Relaxed structures from a DFT study of Ga on Al's site at the threading mixed (a+c) dislocation in AlN (P63mc)

They can include metastable forms and reference structures, such as a clean host or a free molecule. Learned potentials proposed many of the starting structures, and made any amorphous part.

The defect in the dipole's cell (Al335GaN336), relaxed in r2SCAN:
672
Lattice="18.421 -18.8895 1.8583 18.7425 18.8895 -2.6399 0 0 9.9566" pbc="T T T"
N 22.888 11.659 -1.554
N 16.703 11.746 -1.477
Al 27.485 7.236 -1.412
N 19.825 11.7 -1.434
N 15.291 14.509 -1.375
Al 25.934 9.856 -1.274
N 18.457 14.421 -1.258
N 21.547 14.378 -1.29
Al 24.431 7.211 -1.082
Al 13.499 9.946 -1.146
Al 26.06 4.581 -1.041
Al 15.111 7.205 -0.997
Al 22.87 9.875 -1.005
Al 24.456 12.522 -1.027
N 20.377 17.098 -0.986
N 17.293 17.154 -0.98
Al 18.258 7.216 -0.885
Al 21.365 7.204 -0.912
Al 16.652 9.923 -0.944
Al 19.783 9.897 -0.897
Al 15.135 12.66 -0.94
Al 27.888 2.028 -0.762
Al 16.835 4.515 -0.795
Al 19.958 4.519 -0.766
Al 23.034 4.521 -0.839
Al 18.294 12.602 -0.803
Al 21.399 12.571 -0.831
Al 34.485 0.98 -0.653
Al 31.403 1.246 -0.674
Al 24.848 1.85 -0.666
Al 18.684 1.818 -0.573
Al 21.771 1.818 -0.595
Al 16.943 15.334 -0.614
Al 20.058 15.284 -0.587
Al 29.574 -0.488 -0.514
Al 23.593 -0.879 -0.37
Al 26.663 -0.803 -0.373
N 31.858 4.663 -0.274
Al 18.892 18.009 -0.285
Al 25.462 -3.563 -0.093
Al 9.438 0.45 -0.073
Al 33.409 3.703 -0.101
N 30.388 -4.281 -0.008
N 7.097 4.415 -0.014
Al 28.651 -3.455 0.13
Al 6.547 0.776 0.051
Al 3.489 0.866 0.056
Al 27.195 -6.241 0.199
Al 13.18 -3.684 0.234
N 28.975 4.636 0.335
N 8.839 7.103 0.309
Al 5.43 3.537 0.386
N 10.377 4.271 0.484
N 27.436 7.25 0.467
N 10.41 9.922 0.468
Al 30.359 -6.124 0.557
N 8.713 -4.667 0.628
Al 8.621 3.433 0.603
N 25.895 9.881 0.61
Al 11.767 -6.374 0.706
Al 30.536 3.846 0.743
Al 7.198 6.209 0.704
N 11.967 7.119 0.659
N 7.168 -7.276 0.786
N 26.047 4.56 0.838
N 24.411 7.212 0.805
N 13.521 9.948 0.771
N 32.627 -1.584 0.898
Al 29.013 6.398 0.883
N 15.127 7.194 0.916
N 22.847 9.889 0.886
N 24.407 12.56 0.86
Al 10.253 -9.018 0.973
Al 10.27 -3.88 0.995
N 13.68 4.411 0.968
Al 10.365 6.125 1.048
N 18.268 7.209 1.019
N 21.363 7.201 0.984
Al 27.469 9.007 1.036
N 16.662 9.926 0.963
N 19.776 9.906 1.003
N 15.154 12.674 0.97
Al 32.221 -3.408 1.092
N 27.936 1.952 1.122
N 16.856 4.495 1.113
N 19.975 4.505 1.134
N 23.043 4.508 1.054
N 18.282 12.621 1.099
N 21.368 12.597 1.065
Al 8.74 -6.416 1.198
N 5.813 -4.576 1.159
N 31.417 1.395 1.223
N 24.874 1.823 1.234
Al 11.94 8.975 1.203
N 34.493 1.032 1.253
N 12.503 1.609 1.331
N 15.609 1.761 1.318
N 18.706 1.799 1.33
N 21.795 1.801 1.306
Al 25.979 6.348 1.309
N 20.009 15.319 1.314
N 16.904 15.357 1.291
N 29.553 -0.532 1.358
Al 27.612 3.742 1.394
Al 13.557 6.258 1.422
Al 24.405 8.986 1.368
Al 13.518 11.786 1.365
N 7.789 -1.97 1.494
N 20.531 -0.91 1.541
N 23.613 -0.901 1.53
N 26.673 -0.838 1.522
Al 12.163 3.438 1.544
Al 22.926 6.306 1.545
Al 15.076 9.024 1.462
Al 22.905 11.653 1.535
N 4.717 -1.837 1.597
N 11.32 -1.334 1.633
N 14.355 -0.998 1.638
N 17.444 -0.921 1.574
Al 34.254 -0.802 1.595
Al 24.612 3.632 1.647
Al 16.714 6.314 1.6
Al 19.838 6.312 1.636
Al 18.219 9.014 1.581
Al 21.329 8.99 1.551
Al 16.689 11.728 1.592
Al 19.823 11.688 1.645
N 18.847 18.049 1.613
N 22.323 -14.387 1.709
N 19.206 -14.339 1.722
Al 7.376 -3.751 1.722
N 22.353 -3.619 1.746
Al 15.324 3.581 1.721
Al 15.258 14.458 1.686
N 19.251 -3.616 1.762
N 25.486 -3.592 1.815
Al 31.315 -0.51 1.75
N 9.412 0.482 1.79
Al 18.452 3.612 1.78
Al 21.549 3.61 1.758
N 33.391 3.784 1.775
Al 18.434 14.392 1.815
Al 21.533 14.356 1.793
Al 18.832 -17.981 1.935
N 16.149 -14.273 1.879
N 20.934 -11.685 1.873
N 24.083 -11.734 1.934
N 22.554 -9.018 1.941
N 20.945 -6.317 1.884
N 24.072 -6.319 1.927
N 16.179 -3.636 1.868
N 6.556 0.816 1.941
Al 23.378 0.917 1.948
Al 26.475 0.995 1.89
Al 29.57 1.37 1.918
N 17.835 -11.645 1.969
N 19.433 -8.992 1.961
N 17.847 -6.31 1.965
Al 4.383 -3.646 1.972
N 28.672 -3.47 2.029
Al 14.13 0.832 2.013
N 3.507 0.895 1.954
Al 17.201 0.896 1.996
Al 20.287 0.905 1.982
Al 33.037 2.003 2.025
N 16.344 -8.981 2.131
N 25.699 -9.024 2.066
N 27.223 -6.257 2.11
N 13.155 -3.761 2.102
Al 17.276 17.115 2.094
Al 20.353 17.07 2.09
Al 20.731 -15.298 2.209
N 14.764 -11.614 2.243
N 14.781 -6.343 2.185
Al 19.024 -1.804 2.216
Al 22.11 -1.801 2.195
Al 25.202 -1.762 2.21
Al 28.296 -1.628 2.215
Al 11.173 0.52 2.177
Al 17.662 -15.261 2.288
Al 15.952 -1.826 2.287
Al 9.484 -1.489 2.331
Al 6.336 -1.02 2.274
Al 3.232 -0.926 2.327
N 5.453 3.572 2.293
Al 19.375 -12.581 2.448
Al 22.476 -12.616 2.425
N 13.268 -8.975 2.445
Al 20.822 -4.507 2.386
Al 23.944 -4.496 2.413
Al 12.901 -1.971 2.396
Al 20.987 -9.902 2.515
Al 19.41 -7.199 2.529
Al 22.513 -7.21 2.503
N 30.408 -6.13 2.48
Al 17.746 -4.507 2.458
N 8.634 3.435 2.492
N 30.415 3.718 2.515
Al 16.318 -12.538 2.636
Al 17.903 -9.88 2.619
Al 24.11 -9.928 2.562
Al 25.654 -7.192 2.612
N 11.716 -6.345 2.585
Al 27.122 -4.409 2.565
Al 8.189 1.591 2.648
N 7.227 6.227 2.614
N 11.724 -11.599 2.665
Al 16.348 -7.204 2.694
Al 14.722 -4.553 2.655
Al 5.106 1.741 2.652
Al 2.023 1.801 2.652
Al 27.25 -9.943 2.758
N 10.144 -3.664 2.766
Al 31.961 4.613 2.807
N 28.953 6.369 2.761
Al 14.84 -9.858 2.875
N 10.204 -8.996 2.853
Al 28.803 -7.115 2.873
N 27.422 8.984 2.92
Al 13.291 -12.488 3.039
Al 13.298 -7.21 3.008
N 32.167 -3.431 2.971
Al 7.1 4.376 3.048
N 10.42 6.126 2.97
N 8.686 -6.364 3.077
Al 11.704 -4.556 3.1
Al 30.429 -4.295 3.078
N 11.974 8.963 3.12
N 25.927 6.315 3.195
Al 11.787 -9.854 3.261
N 27.519 3.672 3.258
N 13.585 6.243 3.333
N 24.368 8.969 3.257
N 13.544 11.794 3.283
Al 10.261 -7.249 3.446
N 12.144 3.449 3.437
Al 29.082 4.627 3.44
N 22.886 6.282 3.44
Al 8.81 7.091 3.369
N 15.093 9.021 3.373
N 21.31 8.984 3.447
N 22.888 11.659 3.424
N 34.219 -0.768 3.486
N 24.55 3.592 3.538
N 16.71 6.301 3.505
N 19.814 6.295 3.536
N 18.217 9.013 3.485
Al 10.383 9.916 3.53
N 16.703 11.745 3.501
N 19.825 11.699 3.544
N 7.278 -3.667 3.588
N 31.293 -0.525 3.62
N 15.302 3.56 3.628
Al 10.423 4.298 3.57
Al 27.483 7.239 3.568
N 15.292 14.507 3.603
Al 8.832 -4.626 3.744
N 18.419 3.587 3.684
N 21.503 3.579 3.657
Al 11.95 7.128 3.72
Al 25.934 9.857 3.704
N 18.457 14.419 3.72
N 21.547 14.378 3.688
N 18.848 -17.949 3.837
N 23.33 0.878 3.849
N 26.431 0.952 3.791
N 29.535 1.328 3.807
Al 13.499 9.946 3.832
Al 7.216 -7.258 3.883
N 4.317 -3.601 3.864
N 14.103 0.797 3.909
N 17.166 0.863 3.895
N 20.244 0.871 3.883
N 33.027 2.045 3.903
Al 26.064 4.582 3.936
Al 24.431 7.211 3.896
Al 32.628 -1.653 3.97
Al 13.657 4.453 4.029
Al 15.111 7.205 3.981
Al 16.652 9.923 4.034
Al 22.87 9.875 3.973
Al 24.455 12.522 3.951
Al 15.136 12.659 4.039
N 17.295 17.149 3.998
N 20.378 17.097 3.993
N 20.748 -15.27 4.111
N 18.984 -1.837 4.115
N 22.072 -1.834 4.096
N 25.17 -1.801 4.112
N 28.259 -1.684 4.11
N 11.154 0.551 4.053
Al 23.035 4.521 4.14
Al 18.258 7.215 4.094
Al 21.365 7.203 4.067
Al 19.783 9.897 4.082
Al 21.399 12.571 4.147
N 17.669 -15.227 4.182
N 15.911 -1.864 4.183
N 9.427 -1.384 4.234
N 6.279 -0.967 4.177
N 3.178 -0.881 4.227
Al 27.892 2.033 4.217
Al 16.836 4.515 4.184
Al 19.958 4.519 4.212
Al 18.295 12.601 4.175
N 19.375 -12.56 4.345
N 22.489 -12.593 4.328
Al 5.827 -4.598 4.256
N 20.794 -4.529 4.286
N 23.928 -4.518 4.321
N 12.882 -2.024 4.275
Al 34.488 0.977 4.323
Al 31.405 1.246 4.305
Al 24.848 1.851 4.314
N 20.982 -9.893 4.415
N 19.386 -7.207 4.425
N 22.505 -7.216 4.407
N 17.705 -4.534 4.352
Al 12.504 1.674 4.402
Al 15.593 1.791 4.393
Al 18.684 1.818 4.405
Al 21.771 1.819 4.384
Al 16.944 15.331 4.364
Al 20.058 15.284 4.391
N 16.304 -12.51 4.521
N 17.883 -9.87 4.511
N 24.121 -9.922 4.47
N 25.664 -7.204 4.525
N 14.661 -4.587 4.539
N 27.122 -4.442 4.481
Al 29.573 -0.482 4.472
N 8.138 1.654 4.539
Al 17.365 -17.038 4.564
N 16.306 -7.215 4.582
Al 7.737 -2.045 4.593
Al 20.511 -0.891 4.618
Al 23.593 -0.879 4.609
Al 26.664 -0.801 4.606
N 1.98 1.843 4.551
N 5.065 1.788 4.551
N 27.278 -9.953 4.675
Al 4.687 -1.87 4.675
Al 11.29 -1.214 4.728
Al 14.342 -0.955 4.713
Al 17.428 -0.896 4.652
N 31.884 4.68 4.679
Al 18.892 18.008 4.692
Al 19.246 -14.372 4.804
Al 22.345 -14.416 4.783
N 14.804 -9.859 4.761
N 28.835 -7.133 4.792
Al 19.238 -3.598 4.84
Al 22.333 -3.6 4.819
N 13.252 -12.496 4.917
N 13.242 -7.235 4.893
Al 25.462 -3.563 4.886
Al 9.438 0.45 4.905
Al 33.423 3.698 4.863
Al 16.216 -14.309 4.969
Al 20.95 -11.698 4.951
Al 24.078 -11.746 5.003
Al 19.445 -8.989 5.043
Al 22.549 -9.015 5.015
Al 17.854 -6.296 5.048
Al 20.938 -6.304 4.961
Al 24.055 -6.304 5
N 11.621 -4.634 4.969
N 30.388 -4.282 4.97
Al 16.178 -3.609 4.953
Al 6.547 0.776 5.029
Al 3.489 0.865 5.034
N 7.097 4.415 4.964
Al 17.873 -11.658 5.056
N 11.741 -9.873 5.142
Al 25.68 -9.023 5.133
Al 28.652 -3.455 5.109
Al 16.373 -8.977 5.218
Al 27.195 -6.241 5.178
Al 13.181 -3.684 5.213
Al 14.828 -11.627 5.335
N 10.204 -7.278 5.326
Al 14.803 -6.322 5.279
N 28.975 4.657 5.298
N 8.839 7.103 5.287
Al 5.431 3.537 5.364
N 27.435 7.255 5.449
N 10.41 9.922 5.446
Al 13.313 -8.985 5.54
Al 30.359 -6.124 5.535
N 10.377 4.271 5.462
N 8.714 -4.668 5.606
Al 8.621 3.433 5.581
N 11.968 7.119 5.638
N 25.894 9.883 5.589
Al 11.768 -6.374 5.684
Al 30.543 3.886 5.688
Al 7.199 6.209 5.682
N 13.521 9.949 5.75
Al 11.782 -11.621 5.758
N 7.168 -7.275 5.764
N 26.052 4.562 5.816
N 24.411 7.213 5.783
N 24.407 12.561 5.839
N 32.626 -1.588 5.876
N 13.68 4.411 5.946
Al 29.016 6.409 5.862
N 15.127 7.194 5.894
N 16.662 9.926 5.942
N 22.847 9.89 5.865
N 15.154 12.674 5.948
Al 10.254 -9.019 5.95
Al 10.27 -3.88 5.973
N 23.045 4.508 6.032
Al 10.365 6.126 6.026
N 18.268 7.209 5.997
N 21.363 7.201 5.962
Al 27.469 9.011 6.015
N 19.776 9.906 5.981
N 21.368 12.597 6.044
N 5.813 -4.575 6.137
Al 32.221 -3.41 6.07
N 27.944 1.961 6.099
N 16.856 4.495 6.092
N 19.975 4.505 6.113
N 18.282 12.621 6.078
Al 8.741 -6.416 6.176
N 34.506 1.019 6.227
N 31.439 1.377 6.201
N 24.876 1.824 6.212
Al 11.94 8.975 6.182
N 29.55 -0.516 6.34
N 12.503 1.609 6.31
N 15.61 1.761 6.297
N 18.706 1.799 6.308
N 21.795 1.801 6.284
Al 25.979 6.349 6.286
Al 24.405 8.987 6.346
Al 13.518 11.787 6.344
N 20.009 15.319 6.292
N 16.904 15.357 6.269
Al 27.622 3.75 6.372
Al 13.557 6.258 6.401
Al 15.076 9.024 6.441
N 17.324 -16.996 6.461
N 7.789 -1.97 6.472
N 20.531 -0.909 6.519
N 23.613 -0.901 6.508
N 26.672 -0.835 6.499
Al 12.163 3.438 6.523
Al 22.926 6.306 6.523
Al 21.329 8.991 6.529
Al 22.905 11.654 6.513
N 4.717 -1.837 6.576
N 11.32 -1.333 6.611
N 14.356 -0.998 6.616
N 17.445 -0.921 6.553
Al 34.255 -0.809 6.572
Al 24.615 3.633 6.624
Al 16.714 6.315 6.578
Al 19.838 6.312 6.614
Al 18.219 9.014 6.56
Al 16.689 11.728 6.57
Al 19.823 11.688 6.623
N 18.846 18.049 6.591
N 22.325 -14.387 6.687
N 19.21 -14.338 6.699
Al 7.376 -3.751 6.7
N 19.251 -3.616 6.74
N 22.353 -3.619 6.724
Al 31.311 -0.508 6.729
Al 15.324 3.581 6.7
Al 21.55 3.611 6.736
N 33.44 3.747 6.725
Al 15.258 14.458 6.665
N 16.179 -3.636 6.846
N 25.487 -3.591 6.794
N 9.412 0.482 6.768
Al 18.453 3.613 6.758
Al 18.434 14.392 6.793
Al 21.533 14.356 6.771
Al 18.834 -17.982 6.914
N 16.159 -14.268 6.852
N 20.936 -11.685 6.851
N 24.083 -11.734 6.913
N 17.838 -11.644 6.948
N 19.434 -8.991 6.94
N 22.554 -9.018 6.919
N 17.848 -6.308 6.943
N 20.945 -6.317 6.862
N 24.072 -6.319 6.905
N 6.556 0.816 6.919
N 3.508 0.894 6.932
Al 23.38 0.918 6.926
Al 26.484 1 6.864
Al 29.598 1.424 6.906
N 25.7 -9.023 7.044
Al 4.383 -3.646 6.951
N 28.673 -3.467 7.007
Al 14.13 0.832 6.991
Al 17.202 0.896 6.974
Al 20.288 0.905 6.96
Al 33.052 1.982 6.999
N 16.347 -8.978 7.108
N 27.223 -6.255 7.088
N 13.155 -3.76 7.08
Al 17.275 17.117 7.073
Al 20.353 17.071 7.068
Al 20.733 -15.298 7.187
N 14.775 -11.604 7.218
N 14.781 -6.342 7.164
Al 19.024 -1.803 7.194
Al 22.11 -1.8 7.173
Al 25.203 -1.76 7.189
Al 28.298 -1.62 7.19
Al 11.173 0.52 7.156
Al 17.667 -15.259 7.265
Al 15.952 -1.826 7.265
Al 9.484 -1.489 7.309
Al 6.336 -1.02 7.252
Al 3.232 -0.926 7.305
N 5.454 3.572 7.272
Al 19.377 -12.581 7.426
Al 22.477 -12.616 7.403
N 13.269 -8.973 7.424
Al 17.747 -4.506 7.436
Al 20.823 -4.506 7.364
Al 23.944 -4.495 7.391
Al 12.901 -1.97 7.374
Al 20.988 -9.901 7.493
Al 24.11 -9.927 7.54
Al 19.411 -7.199 7.507
Al 22.513 -7.209 7.481
N 30.408 -6.129 7.458
Al 27.124 -4.407 7.543
N 8.635 3.435 7.471
N 30.355 3.654 7.456
Al 16.321 -12.537 7.614
N 11.722 -11.593 7.634
Al 17.904 -9.878 7.596
Al 25.654 -7.191 7.59
N 11.716 -6.344 7.563
Al 14.722 -4.552 7.633
Al 8.189 1.592 7.626
Al 5.107 1.741 7.63
Al 2.024 1.8 7.63
N 7.227 6.227 7.592
Al 27.25 -9.943 7.737
Al 16.349 -7.202 7.672
N 10.144 -3.663 7.744
N 28.96 6.357 7.745
N 10.204 -8.994 7.831
Ga 31.965 4.588 7.763
Al 14.844 -9.853 7.855
Al 28.803 -7.115 7.852
N 10.421 6.126 7.949
N 27.423 8.982 7.899
Al 13.297 -12.472 7.998
Al 13.298 -7.208 7.987
N 32.167 -3.432 7.95
Al 7.101 4.376 8.027
N 8.686 -6.363 8.055
Al 11.704 -4.555 8.079
Al 30.429 -4.293 8.055
N 11.974 8.963 8.099
Al 11.788 -9.852 8.239
N 27.513 3.669 8.239
N 25.926 6.314 8.172
N 24.368 8.969 8.235
N 13.585 6.243 8.311
Al 8.81 7.091 8.348
N 13.544 11.794 8.261
Al 10.261 -7.247 8.424
N 12.144 3.449 8.415
Al 29.078 4.614 8.431
N 22.886 6.282 8.418
N 15.093 9.021 8.352
N 21.31 8.984 8.426
N 34.218 -0.767 8.465
N 24.548 3.591 8.516
Al 10.423 4.298 8.548
N 16.71 6.301 8.484
N 19.814 6.295 8.515
N 18.217 9.013 8.463
Al 10.383 9.916 8.508
N 7.278 -3.666 8.567
N 31.293 -0.527 8.601
N 15.302 3.56 8.606
N 21.502 3.579 8.635
Al 8.832 -4.626 8.723
N 18.418 3.587 8.662
Al 11.95 7.128 8.698
N 18.852 -17.951 8.815
N 4.317 -3.601 8.843
N 23.329 0.878 8.827
N 26.429 0.95 8.768
N 29.534 1.326 8.795
Al 7.215 -7.257 8.861
Al 32.628 -1.654 8.947
N 14.103 0.797 8.887
N 17.166 0.862 8.874
N 20.244 0.871 8.861
N 33.024 2.047 8.881
N 11.154 0.551 9.031
Al 13.657 4.453 9.007
N 20.752 -15.27 9.089
N 18.983 -1.837 9.093
N 22.072 -1.834 9.074
N 25.169 -1.801 9.091
N 28.256 -1.686 9.086
N 17.679 -15.229 9.16
Al 5.827 -4.598 9.234
N 15.911 -1.865 9.161
N 9.426 -1.384 9.212
N 6.278 -0.967 9.155
N 3.178 -0.881 9.205
N 19.376 -12.56 9.323
N 22.489 -12.593 9.306
N 17.704 -4.534 9.33
N 20.793 -4.529 9.264
N 23.928 -4.518 9.299
N 12.882 -2.024 9.253
N 20.983 -9.893 9.393
N 24.121 -9.922 9.448
N 19.386 -7.207 9.404
N 22.505 -7.217 9.385
Al 12.504 1.674 9.38
Al 15.593 1.791 9.371
Al 17.368 -17.04 9.541
N 16.303 -12.514 9.502
N 17.883 -9.871 9.489
N 25.664 -7.204 9.503
N 14.661 -4.588 9.517
N 27.122 -4.442 9.459
N 8.138 1.654 9.517
N 1.979 1.843 9.53
N 5.065 1.788 9.53
N 16.306 -7.215 9.561
Al 7.736 -2.044 9.571
Al 17.428 -0.896 9.63
Al 20.511 -0.891 9.597
N 27.278 -9.953 9.654
N 14.805 -9.858 9.742
Al 4.687 -1.869 9.653
Al 11.29 -1.214 9.706
Al 14.342 -0.955 9.692
Al 19.251 -14.372 9.782
Al 22.347 -14.416 9.761
N 28.835 -7.133 9.77
Al 19.238 -3.598 9.819
Al 22.333 -3.6 9.798
N 13.245 -12.463 9.871
Al 20.95 -11.698 9.929
N 13.241 -7.235 9.871
Al 20.938 -6.304 9.939
N 11.62 -4.634 9.948
Al 16.178 -3.61 9.931
Al 16.227 -14.313 9.951
Al 17.873 -11.659 10.034
Al 24.078 -11.746 9.981
Al 19.445 -8.989 10.021
Al 22.549 -9.015 9.993
Al 17.854 -6.295 10.027
Al 24.054 -6.304 9.978
N 11.738 -9.873 10.121
Al 25.68 -9.023 10.111
Al 16.374 -8.977 10.198
Al 14.829 -11.627 10.315
N 10.203 -7.277 10.304
Al 14.803 -6.322 10.258
Al 13.312 -8.985 10.518
Al 11.782 -11.619 10.743
N 17.322 -16.997 11.439
